Relaxed surfaces of Si (C2/m)

Miller indices refer to the conventional cell with roughly a = 13.2 Å, b = 7.6 Å, c = 29.3 Å, beta = 90.0°. A slab's termination, or an adsorbate's site, needn't be the most stable one. Unless it was free, the lattice is the bulk crystal's, which may come from another functional.

A (221) slab (Si296), relaxed in r2SCAN with the first 106 atoms held:
296
Lattice="7.6461 0 0 -2.6638 59.1406 0 0 0 26.7007" pbc="T T F"
Si 1.164 49.116 11.048
Si 0.581 28.171 11.105
Si 4.405 28.24 11.097
Si 4.968 48.906 11.128
Si -0.758 57.813 11.118
Si 3.087 57.808 11.121
Si 2.579 19.528 11.189
Si 6.294 19.554 11.159
Si 6.297 21.879 11.446
Si 4.978 51.289 11.419
Si 1.161 51.443 11.38
Si 0.576 15.524 11.539
Si 2.54 21.862 11.46
Si -1.513 41.615 11.547
Si 3.932 12.499 11.657
Si 2.488 41.542 11.657
Si 4.301 15.029 11.757
Si 3.081 45.127 11.757
Si 0.01 12.004 11.876
Si -0.564 45.054 11.867
Si 1.935 5.649 11.968
Si 5.693 5.666 11.954
Si 4.407 35.226 12.034
Si 0.591 35.38 11.995
Si 5.654 8 12.225
Si 1.938 7.973 12.255
Si 2.482 28.861 12.293
Si 6.327 28.856 12.296
Si 0.6 37.763 12.286
Si 1.164 58.428 12.317
Si 4.988 58.498 12.309
Si 4.404 37.553 12.367
Si 3.827 1.624 12.612
Si 0.005 1.699 12.601
Si 0.592 22.447 12.64
Si 4.417 22.598 12.63
Si -1.318 31.192 12.586
Si 2.478 31.198 12.582
Si 1.334 43.632 12.589
Si -0.763 52.022 12.599
Si 3.083 52.014 12.612
Si 6.242 15.948 12.809
Si 2.485 15.935 12.927
Si 0.588 24.795 12.925
Si 4.412 24.909 12.92
Si -0.759 54.369 12.898
Si 3.084 54.363 12.904
Si 5.046 45.489 13.042
Si 1.2 46.163 12.981
Si 2.499 18.319 13.215
Si 6.291 18.329 13.163
Si 5.02 47.886 13.268
Si 1.207 48.393 13.254
Si -0.039 8.297 13.447
Si 3.793 8.804 13.433
Si -1.331 38.371 13.486
Si 2.523 38.361 13.538
Si -0.032 10.527 13.72
Si 3.768 11.201 13.659
Si 1.927 2.321 13.803
Si 5.73 2.327 13.797
Si 4.402 31.781 13.78
Si 0.579 31.894 13.776
Si -1.317 40.755 13.774
Si 2.571 40.742 13.892
Si 1.931 4.668 14.101
Si 5.73 4.676 14.089
Si -0.166 13.058 14.112
Si 2.486 25.497 14.114
Si 6.336 25.491 14.119
Si 4.396 34.092 14.071
Si 0.575 34.243 14.061
Si 1.162 54.991 14.1
Si 4.986 55.065 14.088
Si 4.409 19.137 14.334
Si 0.567 18.927 14.415
Si 2.487 27.834 14.404
Si 6.331 27.829 14.407
Si -0.771 48.716 14.445
Si 1.162 57.333 14.391
Si 4.986 57.402 14.384
Si 3.16 48.69 14.476
Si 0.577 21.31 14.705
Si 4.406 21.464 14.666
Si -0.768 51.041 14.733
Si 3.121 51.024 14.747
Si 1.732 11.636 14.833
Si 1.157 44.686 14.825
Si 5.732 11.563 14.944
Si 4.513 41.661 14.944
Si 6.326 15.148 15.044
Si 4.882 44.191 15.043
Si 2.68 15.075 15.154
Si -1.372 34.828 15.24
Si 0.591 41.165 15.162
Si 0.006 5.247 15.321
Si 3.836 5.401 15.282
Si 2.516 34.81 15.254
Si 2.519 37.135 15.542
Si -1.411 37.162 15.512
Si 3.845 7.784 15.572
Si 4.409 28.449 15.604
Si 0.586 28.519 15.596
Si -0.738 58.018 15.583
Si 3.063 58.023 15.58
Si 0.003 7.574 15.653
Si 0.603 9.65 6.835
Si 2.135 39.224 6.909
Si 1.224 3.164 7.219
Si 2.898 9.817 7.176
Si 3.797 32.655 7.182
Si 0.645 35.052 7.185
Si 5.763 5.614 7.295
Si 3.705 11.956 7.345
Si -0.845 41.586 7.418
Si 4.578 14.313 7.501
Si 3.203 26.274 7.511
Si -0.157 39.434 7.488
Si 0.517 55.846 7.474
Si 6.317 28.746 7.586
Si -2.619 58.256 7.573
Si 0.142 11.686 7.746
Si 1.223 19.867 7.713
Si 1.516 33.026 7.731
Si 6.605 3.551 7.776
Si 4.326 34.731 7.945
Si 2.717 41.248 7.948
Si 2.381 49.423 7.948
Si 1.795 5.231 7.962
Si 4.364 22.217 7.958
Si -0.706 51.769 7.972
Si 5.466 26.69 8.077
Si -1.758 56.21 8.066
Si 4.762 42.289 8.233
Si 1.074 45.018 8.241
Si 2.64 28.336 8.272
Si 1.062 57.903 8.276
Si 3.498 20.162 8.403
Si 5.672 12.352 8.458
Si 2.542 15.342 8.545
Si 0.946 42.663 8.501
Si 0.097 49.699 8.472
Si 3.861 6.084 8.629
Si 0.7 21.907 8.582
Si -1.2 35.525 8.59
Si 2.379 35.76 8.627
Si 2.979 51.505 8.586
Si -0.095 6.345 8.654
Si 1.807 13.012 8.688
Si 6.324 15.474 8.788
Si 3.75 8.466 8.934
Si -1.226 37.881 8.892
Si 2.483 38.067 8.939
Si 3.152 58.738 8.937
Si 0.042 8.693 8.966
Si 0.565 29.164 8.958
Si 4.54 29.41 8.991
Si -0.86 58.945 8.986
Si 5.72 1.963 9.236
Si 1.85 2.123 9.261
Si 6.264 22.761 9.251
Si 2.602 22.958 9.33
Si 0.627 31.529 9.273
Si 4.402 31.731 9.287
Si 4.841 44.462 9.258
Si 5.058 52.304 9.283
Si 1.075 52.586 9.268
Si 0.634 16.697 9.424
Si 2.891 45.814 9.545
Si 6.348 25.129 9.564
Si 2.558 25.282 9.576
Si -0.718 45.661 9.626
Si 4.991 54.683 9.582
Si 1.137 54.901 9.57
Si 4.339 16.256 9.787
Si 0.652 19.036 9.889
Si -0.791 48.107 9.923
Si 3.048 48.208 9.871
Si 4.424 18.68 9.953
Si 5.686 9.156 10.132
Si -0.075 13.869 10.061
Si 4.474 38.453 10.103
Si 0.609 38.774 10.168
Si 4.235 40.762 10.183
Si 1.946 9.193 10.256
Si 3.815 2.663 10.44
Si 0.514 41.187 10.363
Si -0.033 2.748 10.498
Si -1.283 32.301 10.462
Si 2.5 32.303 10.533
Si 5.739 11.467 10.612
Si 1.992 11.586 10.608
Si 3.822 4.993 10.738
Si -0.005 5.118 10.741
Si 0.605 25.84 10.772
Si 4.441 25.896 10.813
Si -1.295 34.644 10.797
Si 2.489 34.672 10.774
Si -0.756 55.457 10.833
Si 3.092 55.459 10.774
Si 4.383 43.156 11.252
Si 4.43 13.534 15.448
Si 1.924 1.233 15.868
Si 5.721 1.231 15.927
Si 2.462 22.046 15.904
Si 6.325 22.018 15.927
Si 0.562 30.85 15.929
Si 4.372 30.794 15.888
Si 1.173 51.572 15.96
Si 4.991 51.697 15.963
Si -0.825 45.103 16.093
Si 3.074 45.223 16.089
Si 2.45 24.389 16.239
Si 6.313 24.387 16.168
Si 1.201 53.942 16.202
Si 0.653 15.503 16.337
Si 4.998 54.027 16.261
Si -0.778 47.497 16.444
Si 4.578 15.928 16.518
Si 0.559 17.915 16.533
Si 4.339 18.237 16.598
Si 1.242 42.821 16.639
Si 3.128 47.534 16.569
Si 4.39 38.01 16.747
Si 5.766 8.482 16.83
Si 1.958 8.583 16.778
Si 0.515 37.653 16.811
Si 4.475 40.434 16.913
Si 0.031 1.789 17.13
Si 3.823 2.007 17.119
Si 1.885 11.029 17.075
Si -1.39 31.408 17.125
Si 2.466 31.561 17.136
Si 5.923 10.876 17.155
Si 0.534 39.993 17.277
Si 0.093 4.104 17.432
Si 3.755 4.386 17.418
Si 3.973 12.228 17.443
Si 4.411 24.959 17.414
Si 0.54 25.161 17.428
Si -1.435 33.731 17.371
Si 2.549 33.929 17.45
Si -0.682 54.567 17.44
Si 3.093 54.727 17.465
Si 4.274 27.28 17.709
Si 0.603 27.525 17.743
Si 1.125 47.996 17.735
Si -0.636 56.886 17.715
Si 6.33 18.623 17.762
Si 2.393 18.809 17.808
Si 5.064 48.224 17.766
Si 2.998 57.093 17.764
Si 2.49 41.215 17.912
Si -0.64 43.678 18.012
Si 1.263 50.345 18.046
Si 5.835 5.185 18.115
Si 6.435 20.93 18.073
Si 2.368 21.165 18.11
Si 0.468 34.783 18.119
Si 4.953 50.606 18.072
Si 1.07 6.991 18.229
Si 0.222 14.027 18.2
Si -1.374 41.348 18.155
Si 3.141 44.337 18.242
Si 5.316 36.528 18.298
Si 6.174 28.354 18.429
Si -2.558 57.927 18.424
Si 0.093 11.672 18.46
Si 4.051 14.401 18.468
Si 2.925 0.479 18.635
Si 3.348 30 18.623
Si 1.874 4.921 18.729
Si 4.449 34.473 18.743
Si -0.627 51.459 18.739
Si 6.433 7.267 18.753
Si 6.097 15.441 18.752
Si 4.487 21.959 18.756
Si 2.208 53.139 18.925
Si -0.348 23.664 18.97
Si -0.055 36.823 18.987
Si 1.026 45.004 18.955
Si 2.497 27.943 19.115
Si 1.123 57.575 19.128
Si 0.651 0.843 19.227
Si 1.325 17.256 19.212
Si 5.611 30.416 19.19
Si 4.235 42.377 19.2
Si 2.012 15.104 19.283
Si 5.108 44.734 19.356
Si 3.051 51.076 19.406
Si 0.523 21.637 19.516
Si 5.017 24.035 19.519
Si -1.731 46.872 19.524
Si -0.057 53.526 19.482
Si 6.678 17.466 19.792
Si 0.564 47.039 19.865

A (11-2) slab (Si148), relaxed in r2SCAN with the first 58 atoms held:
148
Lattice="7.6461 0 0 0.5866 32.0592 0 0 0 25.9764" pbc="T T F"
Si 1.907 13.131 10.833
Si 1.921 2.053 10.873
Si 5.717 2.056 10.866
Si 7.614 9.987 10.95
Si 0.584 30.815 11.107
Si 4.407 30.759 11.149
Si 3.781 9.559 11.221
Si 1.867 6.535 11.288
Si 5.756 6.528 11.309
Si 2.486 27.449 11.386
Si 6.329 27.446 11.394
Si 3.819 3.266 11.534
Si 7.641 3.171 11.596
Si 4.406 24.158 11.583
Si 0.577 24.046 11.695
Si 2.506 31.958 11.821
Si 6.308 31.96 11.816
Si 0.576 17.455 11.941
Si 2.499 20.714 11.948
Si 6.291 20.696 11.898
Si 4.407 28.599 12.1
Si 0.585 28.657 12.051
Si 2.482 25.281 12.333
Si 6.328 25.28 12.348
Si 4.301 17.142 12.383
Si 4.409 21.99 12.49
Si 0.567 21.851 12.667
Si 6.242 18.469 12.815
Si 2.485 18.519 12.922
Si 5.748 13.54 13.054
Si 1.99 13.59 13.162
Si 7.666 10.209 13.309
Si 3.823 10.07 13.487
Si 1.904 6.779 13.629
Si 5.751 6.779 13.644
Si 3.932 14.918 13.594
Si 7.647 3.402 13.925
Si 3.825 3.461 13.877
Si 5.734 11.346 14.028
Si 7.656 14.604 14.035
Si 1.942 11.364 14.078
Si 1.925 0.099 14.16
Si 5.726 0.101 14.155
Si 7.656 8.013 14.281
Si 3.826 7.901 14.394
Si 4.414 28.793 14.442
Si 0.591 28.888 14.38
Si 1.904 4.613 14.582
Si 5.747 4.611 14.59
Si 2.477 25.532 14.667
Si 6.366 25.524 14.688
Si 3.826 1.3 14.827
Si 4.452 22.5 14.755
Si 7.648 1.245 14.869
Si 0.619 22.072 15.027
Si 6.326 18.928 15.144
Si 2.516 30.003 15.11
Si 6.312 30.006 15.104
Si 0.626 7.798 7.028
Si 6.424 4.49 7.163
Si 0.808 1.139 7.306
Si 3.338 29.88 7.639
Si 7.055 12.755 7.727
Si 6.346 8.875 7.805
Si 5.55 11.067 7.794
Si 6.558 2.311 7.884
Si 5.202 26.507 7.946
Si 4.526 5.488 8.063
Si 4.375 7.815 8.089
Si 2.371 9.042 8.144
Si 3.272 11.375 8.061
Si 1.429 31.045 8.115
Si 2.488 4.549 8.307
Si 0.449 5.724 8.291
Si 6.889 23.128 8.385
Si 3.328 27.713 8.436
Si 1.006 19.948 8.455
Si 2.471 2.213 8.604
Si 4.676 1.292 8.714
Si 3.073 13.998 8.777
Si 5.49 14.252 8.756
Si 5.034 30.982 8.89
Si 5.084 24.414 8.987
Si 7.201 30.012 8.963
Si 2.547 16.342 9.145
Si 6.936 27.645 9.138
Si 1.439 26.647 9.238
Si 0.716 17.788 9.289
Si 6.587 16.223 9.421
Si 6.822 20.994 9.409
Si 3.182 23.223 9.402
Si 1.092 24.265 9.417
Si 2.871 20.862 9.647
Si 4.913 19.709 9.702
Si 7.672 12.051 9.94
Si 4.58 17.338 10.062
Si 5.697 8.627 10.275
Si 3.836 11.694 10.349
Si 1.838 8.689 10.389
Si 3.78 5.371 10.514
Si 7.646 5.343 10.605
Si 5.747 13.026 10.764
Si 0.91 15.497 10.752
Si 7.323 16.563 15.224
Si 2.485 19.033 15.212
Si 0.587 26.716 15.371
Si 4.453 26.688 15.463
Si 4.397 20.366 15.628
Si 6.395 23.37 15.587
Si 2.536 23.432 15.702
Si 3.652 14.721 15.915
Si 0.561 20.008 16.036
Si 5.361 11.197 16.329
Si 3.32 12.35 16.274
Si 7.141 7.794 16.56
Si 5.05 8.836 16.575
Si 1.41 11.065 16.567
Si 1.646 15.836 16.555
Si 6.793 5.412 16.738
Si 7.516 14.271 16.688
Si 1.296 4.415 16.839
Si 5.686 15.717 16.831
Si 1.031 2.047 17.013
Si 3.148 7.646 16.99
Si 3.198 1.077 17.086
Si 2.743 17.807 17.221
Si 5.16 18.061 17.199
Si 3.557 30.767 17.263
Si 5.761 29.846 17.372
Si 4.904 4.347 17.54
Si 7.227 12.111 17.522
Si 1.343 8.932 17.591
Si 7.783 26.335 17.685
Si 5.745 27.51 17.67
Si 5.862 23.017 17.832
Si 6.804 1.014 17.861
Si 4.96 20.684 17.915
Si 3.857 24.245 17.887
Si 3.707 26.572 17.914
Si 3.031 5.552 18.031
Si 1.674 29.749 18.092
Si 1.178 19.305 18.249
Si 2.682 20.992 18.182
Si 1.886 23.184 18.171
Si 4.894 2.179 18.337
Si 7.425 30.92 18.67
Si 1.809 27.569 18.813
Si 7.607 24.261 18.948

A (111) slab (Si148), relaxed in r2SCAN with the first 54 atoms held:
148
Lattice="7.6461 0 0 -3.2448 30.1584 0 0 0 26.6605" pbc="T T F"
Si 0.581 27.174 11.079
Si 4.405 27.243 11.079
Si -0.039 7.163 11.241
Si 3.793 7.668 11.283
Si -1.404 14.837 11.441
Si 1.931 3.484 11.497
Si 5.73 3.493 11.485
Si 2.485 14.812 11.557
Si -0.032 9.349 11.756
Si 3.768 10.026 11.769
Si 0.592 21.316 11.981
Si 4.417 21.467 11.988
Si -1.355 17.166 12.053
Si 2.499 17.15 12.103
Si -1.319 27.725 12.338
Si 2.482 27.73 12.336
Si -0.166 11.823 12.422
Si 0.588 23.62 12.52
Si 4.412 23.733 12.528
Si 3.836 4.084 12.75
Si 0.006 3.927 12.772
Si -1.318 30.016 12.881
Si 2.478 30.022 12.877
Si 1.732 10.331 12.984
Si 5.732 10.246 13.085
Si 3.845 6.421 13.298
Si 4.409 17.842 13.305
Si 0.003 6.204 13.356
Si 0.567 17.624 13.362
Si -1.32 13.799 13.575
Si 2.68 13.714 13.677
Si -1.31 24.182 13.783
Si 2.486 24.188 13.78
Si 0.577 19.961 13.911
Si 4.406 20.118 13.889
Si 0.001 0.312 14.132
Si 3.824 0.425 14.14
Si 4.578 12.222 14.239
Si -1.315 26.474 14.325
Si 2.487 26.479 14.322
Si 1.914 6.895 14.557
Si 5.768 6.879 14.608
Si -0.005 2.578 14.673
Si 3.82 2.729 14.679
Si 0.645 14.019 14.892
Si 4.445 14.696 14.905
Si 1.928 9.233 15.104
Si 5.816 9.208 15.22
Si -1.318 20.552 15.175
Si 2.482 20.562 15.164
Si 0.619 16.377 15.378
Si 4.452 16.882 15.419
Si 0.586 27.03 15.581
Si 4.409 26.96 15.581
Si 1.231 19.275 6.743
Si 2.446 14.905 6.988
Si 3.198 25.683 7.301
Si 4.382 21.496 7.369
Si 3.507 19.408 7.5
Si 6.996 1.916 7.673
Si -1.337 28.122 7.65
Si 3.828 4.298 7.941
Si -0.918 14.677 7.896
Si 0.718 21.194 7.88
Si -2.184 26.023 7.909
Si 6.331 8.455 8.002
Si 1.033 13.284 8.109
Si 4.709 2.226 8.25
Si 0.863 16.077 8.289
Si 2.633 27.65 8.285
Si 4.411 15.281 8.379
Si -0.121 3.895 8.656
Si -1.354 21.98 8.654
Si 2.607 22.179 8.735
Si 1.793 11.108 8.762
Si 4.434 17.724 8.846
Si 0.647 18.302 8.847
Si 0.851 8.901 8.944
Si 0.557 28.398 9.054
Si 4.532 28.639 9.115
Si 5.716 10.336 9.216
Si -1.3 24.307 9.214
Si 2.559 24.462 9.24
Si 1.977 4.651 9.385
Si 5.574 4.835 9.435
Si 3.853 0.557 9.626
Si -0.018 0.757 9.651
Si 5.68 7.128 9.932
Si 3.863 11.557 9.925
Si 1.91 6.994 9.989
Si 0.566 14.522 10.136
Si -1.347 18.53 10.091
Si -0.027 11.141 10.212
Si 2.555 18.522 10.185
Si 4.309 13.988 10.354
Si 0.605 24.889 10.49
Si 4.441 24.941 10.539
Si -1.351 20.823 10.717
Si 2.536 20.848 10.727
Si 1.943 1.195 10.886
Si 5.729 1.177 10.959
Si -1.316 22.869 15.702
Si 2.47 22.851 15.775
Si 1.876 3.197 15.934
Si 5.763 3.222 15.943
Si 4.372 29.262 16.122
Si 0.562 29.314 16.17
Si 0.103 10.057 16.306
Si 4.439 12.905 16.448
Si 1.857 5.523 16.476
Si 3.846 9.523 16.524
Si 5.759 5.515 16.569
Si 0.549 12.488 16.735
Si -1.268 16.917 16.728
Si 2.503 17.051 16.672
Si 4.431 23.288 17.009
Si 0.559 23.488 17.035
Si -1.161 19.21 17.225
Si 2.436 19.394 17.275
Si -1.304 13.71 17.445
Si -1.392 29.742 17.42
Si 2.467 29.897 17.446
Si 4.282 25.564 17.545
Si 0.61 25.806 17.606
Si 3.561 15.144 17.716
Si 3.766 5.743 17.813
Si -0.021 6.321 17.815
Si 1.805 1.866 17.926
Si 2.619 12.937 17.898
Si 5.766 2.065 18.006
Si 4.534 20.15 18.005
Si 0.002 8.764 18.281
Si 3.549 7.968 18.372
Si -0.296 21.82 18.41
Si -1.465 26.554 18.376
Si 3.379 10.761 18.551
Si 5.728 15.59 18.658
Si 0.584 19.748 18.719
Si 3.694 2.851 18.781
Si 5.33 9.368 18.765
Si 3.351 28.181 18.751
Si 5.062 22.13 18.988
Si 2.504 26.081 19.01
Si 0.906 4.637 19.16
Si 0.031 2.55 19.291
Si -2.03 28.52 19.359
Si 1.966 9.14 19.672
Si 3.181 4.77 19.917

A (11-2) slab (Si148), relaxed in r2SCAN with the first 57 atoms held:
148
Lattice="7.6461 0 0 0.5866 32.0592 0 0 0 25.7372" pbc="T T F"
Si 1.907 13.131 10.833
Si 1.921 2.053 10.873
Si 5.717 2.056 10.866
Si 7.614 9.987 10.95
Si 0.584 30.815 11.107
Si 4.407 30.759 11.149
Si 3.781 9.559 11.221
Si 1.867 6.535 11.288
Si 5.756 6.528 11.309
Si 2.486 27.449 11.386
Si 6.329 27.446 11.394
Si 3.819 3.266 11.534
Si 7.641 3.171 11.596
Si 4.406 24.158 11.583
Si 0.577 24.046 11.695
Si 2.506 31.958 11.821
Si 6.308 31.96 11.816
Si 0.576 17.455 11.941
Si 2.499 20.714 11.948
Si 6.291 20.696 11.898
Si 4.407 28.599 12.1
Si 0.585 28.657 12.051
Si 2.482 25.281 12.333
Si 6.328 25.28 12.348
Si 4.301 17.142 12.383
Si 4.409 21.99 12.49
Si 0.567 21.851 12.667
Si 6.242 18.469 12.815
Si 2.485 18.519 12.922
Si 5.748 13.54 13.054
Si 1.99 13.59 13.162
Si 7.666 10.209 13.309
Si 3.823 10.07 13.487
Si 1.904 6.779 13.629
Si 5.751 6.779 13.644
Si 3.932 14.918 13.594
Si 7.647 3.402 13.925
Si 3.825 3.461 13.877
Si 5.734 11.346 14.028
Si 7.656 14.604 14.035
Si 1.942 11.364 14.078
Si 1.925 0.099 14.16
Si 5.726 0.101 14.155
Si 7.656 8.013 14.281
Si 3.826 7.901 14.394
Si 4.414 28.793 14.442
Si 0.591 28.888 14.38
Si 1.904 4.613 14.582
Si 5.747 4.611 14.59
Si 2.477 25.532 14.667
Si 6.366 25.524 14.688
Si 3.826 1.3 14.827
Si 4.452 22.5 14.755
Si 7.648 1.245 14.869
Si 0.619 22.072 15.027
Si 2.516 30.003 15.11
Si 6.312 30.006 15.104
Si 3.172 7.441 6.965
Si 5.237 4.105 7.248
Si 7.337 0.84 7.463
Si 6.633 12.397 7.716
Si 4.956 8.615 7.842
Si 0.905 11.022 7.78
Si 2.899 12.119 7.902
Si 4.881 10.937 7.961
Si 4.278 26.255 8.005
Si 7 7.631 8.063
Si 1.432 8.683 8.101
Si 0.428 17.552 8.09
Si 8.1 26.186 8.089
Si 7.016 5.281 8.157
Si 3.554 0.968 8.332
Si 1.454 4.316 8.253
Si 3.5 5.425 8.25
Si 1.473 1.973 8.496
Si 5.571 2.085 8.489
Si 2.219 29.502 8.619
Si 6.142 29.51 8.645
Si 4.314 19.366 8.661
Si 4.173 30.727 8.75
Si 8.008 30.868 8.687
Si 5.42 14.324 8.794
Si 3.036 14.24 8.865
Si 2.362 27.213 9.025
Si 6.182 27.218 9.026
Si 2.25 16.422 9.085
Si 0.477 19.562 9.062
Si 6.17 22.876 9.133
Si 2.382 22.859 9.167
Si 0.46 24.131 9.249
Si 4.276 24.196 9.161
Si 6.394 16.369 9.279
Si 6.114 20.591 9.545
Si 2.505 20.565 9.584
Si 7.707 12.019 9.955
Si 4.294 17.391 9.983
Si 3.852 11.639 10.197
Si 5.787 8.603 10.269
Si 1.796 8.67 10.409
Si 7.665 5.268 10.569
Si 3.798 5.435 10.583
Si 0.627 15.563 10.604
Si 5.715 13.044 10.729
Si 0.457 16.815 14.321
Si 6.667 18.547 15.099
Si 2.377 18.862 15.393
Si 4.439 26.638 15.4
Si 0.616 26.751 15.361
Si 2.464 23.421 15.662
Si 6.406 23.413 15.653
Si 3.83 15.18 15.945
Si 1.931 16.579 16.122
Si 0.457 20.066 16.108
Si 3.996 20.469 16.097
Si 7.638 13.222 16.21
Si 1.792 11.646 16.41
Si 5.74 11.791 16.353
Si 3.716 12.907 16.406
Si 7.45 15.51 16.637
Si 7.679 8.479 16.662
Si 3.79 8.567 16.786
Si 5.145 18.33 16.823
Si 1.967 4.892 16.949
Si 5.765 4.874 16.949
Si 7.681 6.189 17.05
Si 3.869 6.258 17.041
Si 0.1 1.702 17.234
Si 3.923 1.693 17.198
Si 5.783 9.648 17.417
Si 5.318 16.065 17.537
Si 2.702 30.106 17.511
Si 6.525 30.123 17.507
Si 4.609 31.446 17.574
Si 0.793 31.454 17.6
Si 1.839 9.602 17.681
Si 4.749 26.909 17.736
Si 0.915 26.968 17.705
Si 6.984 23.228 17.985
Si 3.101 23.369 18.007
Si 1.163 24.646 18.008
Si 5.066 24.574 18.045
Si 2.017 2.78 18.1
Si 5.809 2.769 18.112
Si 5.335 20.182 18.215
Si 3.098 20.999 18.249
Si 7.628 20.893 18.348
Si 6.623 28.013 18.636
Si 2.807 27.993 18.656

A (101) slab (Si222), relaxed in r2SCAN with the first 58 atoms held:
222
Lattice="7.6488 0 0 0 32.4756 0 0 0 32.2765" pbc="T T F"
Si 1.973 9.766 13.862
Si 5.676 9.766 13.862
Si 3.824 17.645 13.939
Si 0 17.712 13.981
Si 0 13.078 14.225
Si 3.824 13.219 14.308
Si 1.926 20.999 14.313
Si 5.723 20.999 14.313
Si 1.897 16.48 14.61
Si 5.752 16.48 14.61
Si 0 24.257 14.636
Si 3.824 24.361 14.69
Si 0 4.539 14.834
Si 0 19.839 14.989
Si 3.824 19.777 14.95
Si 1.865 27.615 15.029
Si 5.783 27.615 15.029
Si 1.93 23.126 15.325
Si 5.719 23.126 15.325
Si 3.824 30.603 15.251
Si 0 31.079 15.425
Si 0 26.358 15.639
Si 3.824 26.5 15.704
Si 2.103 1.727 15.794
Si 5.545 1.727 15.794
Si 3.824 6.168 15.837
Si 0 6.787 16.071
Si 1.83 29.728 16.057
Si 5.819 29.728 16.057
Si 3.824 0.161 16.206
Si 1.995 9.695 16.22
Si 5.654 9.695 16.22
Si 0 0.78 16.44
Si 1.721 5.221 16.483
Si 5.928 5.221 16.483
Si 0 12.924 16.573
Si 3.824 13.065 16.637
Si 3.824 8.344 16.851
Si 0 8.82 17.025
Si 1.895 16.297 16.951
Si 5.754 16.297 16.951
Si 1.959 11.808 17.248
Si 5.69 11.808 17.248
Si 0 19.646 17.326
Si 3.824 19.584 17.288
Si 3.824 2.409 17.443
Si 0 15.063 17.586
Si 3.824 15.167 17.641
Si 1.928 22.944 17.666
Si 5.721 22.944 17.666
Si 1.898 18.424 17.963
Si 5.751 18.424 17.963
Si 0 26.204 17.969
Si 3.824 26.345 18.052
Si 3.824 21.712 18.295
Si 0 21.778 18.338
Si 1.851 29.658 18.415
Si 5.798 29.658 18.415
Si 0 15.062 6.873
Si 3.824 14.98 6.955
Si 1.878 13.879 7.441
Si 5.771 13.879 7.441
Si 3.824 8.279 7.508
Si 0 10.023 7.512
Si 0 21.609 7.56
Si 3.824 21.613 7.56
Si 3.824 10.517 7.728
Si 1.749 11.614 7.927
Si 5.9 11.614 7.927
Si 1.913 20.476 8.086
Si 5.736 20.476 8.086
Si 0 16.835 8.442
Si 3.824 16.827 8.437
Si 0 28.104 8.389
Si 1.913 18.218 8.59
Si 5.736 18.218 8.59
Si 3.824 30.376 8.593
Si 3.824 2.163 9.141
Si 0 4.312 9.095
Si 0 23.375 9.139
Si 3.824 23.339 9.179
Si 1.932 24.721 9.237
Si 5.717 24.721 9.237
Si 1.855 26.988 9.21
Si 5.794 26.988 9.21
Si 1.916 31.308 9.432
Si 5.733 31.308 9.432
Si 3.824 28.26 9.613
Si 0 9.132 9.783
Si 0 29.983 9.791
Si 3.824 8.977 9.864
Si 2.011 1.019 10.148
Si 5.638 1.019 10.148
Si 1.802 5.433 10.169
Si 5.847 5.433 10.169
Si 1.893 12.336 10.222
Si 5.756 12.336 10.222
Si 0 2.253 10.309
Si 3.824 4.131 10.48
Si 1.852 7.811 10.506
Si 5.797 7.811 10.506
Si 0 15.836 10.586
Si 3.824 15.815 10.575
Si 3.824 11.189 10.93
Si 1.915 19.006 10.904
Si 5.734 19.006 10.904
Si 0 11.164 10.993
Si 1.908 14.559 11.142
Si 5.741 14.559 11.142
Si 0 22.447 11.303
Si 3.824 22.489 11.361
Si 1.881 25.727 11.602
Si 5.768 25.727 11.602
Si 0 5.02 11.693
Si 0 17.901 11.694
Si 3.824 17.879 11.668
Si 1.917 21.211 11.893
Si 5.732 21.211 11.893
Si 3.824 28.933 11.905
Si 0 29.3 12.058
Si 0 24.534 12.346
Si 2.012 0.098 12.388
Si 5.637 0.098 12.388
Si 3.824 24.617 12.378
Si 1.855 27.917 12.664
Si 5.794 27.917 12.664
Si 0 2.972 12.763
Si 3.824 3.815 12.807
Si 1.99 7.612 12.882
Si 5.659 7.612 12.882
Si 3.824 31.127 12.883
Si 0 31.461 13.085
Si 0 10.913 13.286
Si 3.824 11.064 13.271
Si 2.118 2.247 13.502
Si 5.531 2.247 13.502
Si 3.824 6.194 13.518
Si 1.893 14.339 13.537
Si 5.756 14.339 13.537
Si 0 6.655 13.651
Si 3.824 0.293 18.625
Si 1.931 25.085 18.739
Si 5.718 25.085 18.739
Si 0 0.754 18.758
Si 1.707 4.701 18.775
Si 5.942 4.701 18.775
Si 0 28.359 19.005
Si 3.824 28.51 18.991
Si 3.824 7.962 19.192
Si 0 8.296 19.393
Si 1.834 31.811 19.395
Si 5.814 31.811 19.395
Si 0 3.133 19.469
Si 3.824 3.975 19.513
Si 1.969 11.506 19.612
Si 5.68 11.506 19.612
Si 1.813 6.85 19.889
Si 5.836 6.85 19.889
Si 0 14.807 19.899
Si 3.824 14.889 19.93
Si 3.824 10.123 20.218
Si 0 10.49 20.371
Si 1.908 18.213 20.383
Si 5.741 18.213 20.383
Si 3.824 1.928 20.583
Si 0 21.544 20.609
Si 3.824 21.523 20.583
Si 1.944 13.696 20.674
Si 5.705 13.696 20.674
Si 0 16.935 20.916
Si 3.824 16.976 20.973
Si 1.917 24.864 21.135
Si 5.732 24.864 21.135
Si 0 28.234 21.346
Si 3.824 28.26 21.284
Si 1.909 20.418 21.372
Si 5.74 20.418 21.372
Si 0 23.608 21.702
Si 3.824 23.588 21.691
Si 0 2.817 21.796
Si 1.973 31.612 21.771
Si 5.676 31.612 21.771
Si 3.824 4.695 21.968
Si 2.022 1.515 22.108
Si 5.627 1.515 22.108
Si 1.813 5.929 22.128
Si 5.835 5.929 22.128
Si 1.932 27.087 22.055
Si 5.717 27.087 22.055
Si 0 30.447 22.412
Si 3.824 9.44 22.486
Si 3.824 30.291 22.494
Si 0 11.164 22.663
Si 1.908 8.116 22.845
Si 5.741 8.116 22.845
Si 1.893 14.702 23.039
Si 5.756 14.702 23.039
Si 0 4.785 23.135
Si 1.97 12.435 23.067
Si 5.679 12.435 23.067
Si 3.824 16.049 23.138
Si 0 16.084 23.098
Si 3.824 2.635 23.181
Si 0 9.048 23.683
Si 1.912 21.206 23.686
Si 5.737 21.206 23.686
Si 0 22.596 23.839
Si 3.824 22.589 23.834
Si 3.824 11.32 23.888
Si 1.911 18.948 24.191
Si 5.738 18.948 24.191
Si 2.076 27.81 24.35
Si 5.573 27.81 24.35
Si 0 28.906 24.549
Si 0 17.81 24.716
Si 3.824 17.814 24.716
Si 1.946 25.545 24.835
Si 5.703 25.545 24.835
Si 3.824 29.4 24.764
Si 0 31.144 24.769
Si 0 24.444 25.322
Si 3.824 24.361 25.404
